Relaxed structures from a DFT study of one Pb atom on free-standing pristine monolayer 1T-ZrS2

They can include metastable forms and reference structures, such as a clean host or a free molecule. Learned potentials proposed many of the starting structures, and made any amorphous part.

A slab (PbS32Zr16), relaxed in r2SCAN+rVV10:
49
Lattice="14.7135 0 0 -7.3568 12.7423 0 0 0 17" pbc="T T F"
S 8.276 8.947 6.169
S -4.531 12.255 6.164
S 6.369 12.255 6.166
S 0.918 2.647 6.297
S 4.648 2.668 6.293
S 11.901 2.669 6.296
S -0.937 5.832 6.294
S 2.773 5.832 6.294
S 6.455 5.792 6.291
S 10.097 5.79 6.293
S -2.77 9.031 6.298
S 0.918 9.047 6.293
S 4.607 9.033 6.3
S -0.888 12.254 6.29
S 2.723 12.256 6.29
S 8.275 2.656 6.37
Zr 8.275 11.149 7.337
Zr 2.821 1.633 7.671
Zr 13.728 1.633 7.671
Zr 0.918 4.786 7.718
Zr 6.432 7.884 7.672
Zr 10.115 7.886 7.671
Zr -0.917 7.964 7.718
Zr 2.751 7.963 7.719
Zr -2.693 11.189 7.671
Zr 4.525 11.19 7.671
Zr 6.455 1.605 7.817
Zr 10.092 1.604 7.82
Zr -2.756 4.78 7.781
Zr 4.59 4.779 7.779
Zr 8.273 4.754 7.82
Zr 0.915 11.146 7.778
S 0.918 0.455 9.096
S -4.668 10.128 9.097
S 6.504 10.13 9.095
S 4.553 0.506 9.177
S 11.994 0.506 9.177
S -0.909 3.683 9.183
S 2.745 3.684 9.183
S -2.783 6.931 9.181
S 0.919 6.904 9.167
S 4.618 6.931 9.18
S 8.274 6.952 9.177
S -0.956 10.095 9.182
S 2.791 10.094 9.181
S 8.274 0.516 9.259
S 6.421 3.723 9.26
S 10.127 3.724 9.261
Pb 8.273 11.148 10.836

A slab (PbS32Zr16), relaxed in r2SCAN+rVV10:
49
Lattice="14.7135 0 0 -7.3568 12.7423 0 0 0 17" pbc="T T F"
S 0.953 2.665 6.219
S 11.918 2.665 6.22
S 4.605 8.99 6.217
S 8.267 8.99 6.221
S -4.574 12.238 6.218
S 2.729 12.239 6.216
S 6.437 12.213 6.209
S 4.633 2.675 6.281
S 8.236 2.676 6.281
S -0.921 5.837 6.256
S 2.778 5.826 6.291
S 6.436 5.797 6.278
S 10.088 5.828 6.293
S -2.766 9.028 6.257
S 0.92 9.028 6.255
S -0.923 12.241 6.293
Zr -0.921 1.657 7.546
Zr -6.386 11.119 7.544
Zr 4.542 11.12 7.541
Zr 2.841 1.643 7.665
Zr 10.027 1.644 7.665
Zr -2.764 4.796 7.702
Zr 0.921 4.796 7.707
Zr 6.435 7.863 7.664
Zr -4.588 7.955 7.708
Zr -0.922 7.965 7.697
Zr 2.746 7.956 7.702
Zr -2.746 11.146 7.704
Zr 0.902 11.144 7.701
Zr 6.435 1.587 7.794
Zr 4.587 4.783 7.787
Zr 8.282 4.784 7.792
S 0.893 0.517 9.134
S 11.978 0.516 9.133
S -0.922 3.668 9.114
S -4.643 10.114 9.114
S 2.8 10.114 9.11
S 6.434 10.118 9.132
S 4.565 0.525 9.183
S 8.306 0.524 9.18
S 2.738 3.695 9.182
S 6.434 3.719 9.217
S 10.136 3.695 9.182
S -2.761 6.902 9.162
S 0.921 6.904 9.162
S 4.605 6.933 9.179
S 8.264 6.933 9.183
S -0.92 10.092 9.161
Pb 6.435 12.211 10.791

A slab (PbS32Zr16), relaxed in r2SCAN+rVV10:
49
Lattice="14.7135 0 0 -7.3568 12.7423 0 0 0 17" pbc="T T F"
S 0.845 2.685 6.215
S 4.594 2.685 6.219
S -2.806 9.011 6.217
S 8.247 9.012 6.221
S -4.638 12.233 6.209
S -0.932 12.258 6.215
S 6.373 12.259 6.215
S 8.277 2.698 6.278
S 11.877 2.7 6.281
S -0.985 5.848 6.29
S 6.423 5.848 6.291
S 10.077 5.819 6.278
S 2.72 5.857 6.253
S 0.877 9.048 6.255
S 4.564 9.048 6.254
S 2.72 12.262 6.29
Zr 2.719 1.678 7.544
Zr -2.747 11.142 7.546
Zr 8.183 11.142 7.546
Zr 6.483 1.668 7.66
Zr 13.669 1.666 7.658
Zr 0.877 4.819 7.701
Zr 4.562 4.819 7.704
Zr 10.074 7.888 7.665
Zr -0.949 7.978 7.702
Zr 2.719 7.987 7.695
Zr 6.386 7.975 7.705
Zr 0.893 11.166 7.7
Zr 4.543 11.165 7.7
Zr 10.076 1.606 7.791
Zr 8.23 4.807 7.792
Zr 11.922 4.808 7.792
S 0.905 0.539 9.131
S 4.534 0.539 9.133
S 2.719 3.69 9.111
S -4.636 10.139 9.136
S -1.001 10.136 9.113
S 6.439 10.136 9.112
S 8.203 0.547 9.177
S 11.946 0.548 9.178
S -0.937 3.715 9.179
S 6.375 3.715 9.181
S 10.076 3.739 9.217
S 0.877 6.924 9.16
S 4.558 6.925 9.16
S -2.807 6.957 9.181
S 8.245 6.956 9.184
S 2.718 10.114 9.159
Pb -4.635 12.236 10.791

A slab (PbS32Zr16), relaxed in r2SCAN+rVV10:
49
Lattice="14.7135 0 0 -7.3568 12.7423 0 0 0 17" pbc="T T F"
S 4.596 8.945 6.168
S 2.687 12.252 6.165
S 6.504 12.251 6.165
S 11.953 2.646 6.297
S 0.971 2.666 6.293
S 8.221 2.666 6.291
S -0.904 5.832 6.295
S 2.773 5.791 6.296
S 6.418 5.79 6.293
S 10.096 5.831 6.293
S -2.76 9.045 6.295
S 0.926 9.031 6.301
S 8.265 9.031 6.298
S -4.563 12.253 6.292
S -0.958 12.252 6.292
S 4.595 2.656 6.372
Zr 4.595 11.151 7.336
Zr -0.854 1.635 7.67
Zr 10.045 1.635 7.669
Zr -2.761 4.785 7.717
Zr 2.755 7.887 7.677
Zr 6.436 7.887 7.673
Zr -4.595 7.963 7.718
Zr -0.927 7.962 7.721
Zr -6.371 11.187 7.668
Zr 0.848 11.187 7.671
Zr 2.776 1.606 7.822
Zr 6.415 1.607 7.82
Zr 0.913 4.783 7.783
Zr 4.595 4.756 7.822
Zr 8.277 4.782 7.779
Zr -2.762 11.148 7.78
S 11.952 0.451 9.093
S 2.826 10.13 9.097
S 6.366 10.129 9.094
S 0.874 0.507 9.176
S 8.318 0.508 9.176
S -0.935 3.683 9.182
S 10.126 3.683 9.18
S -2.762 6.902 9.167
S 0.94 6.93 9.186
S 8.251 6.93 9.182
S 4.597 6.953 9.181
S -4.636 10.095 9.181
S -0.886 10.095 9.183
S 4.596 0.517 9.262
S 2.744 3.725 9.263
S 6.448 3.724 9.261
Pb 4.599 11.153 10.835
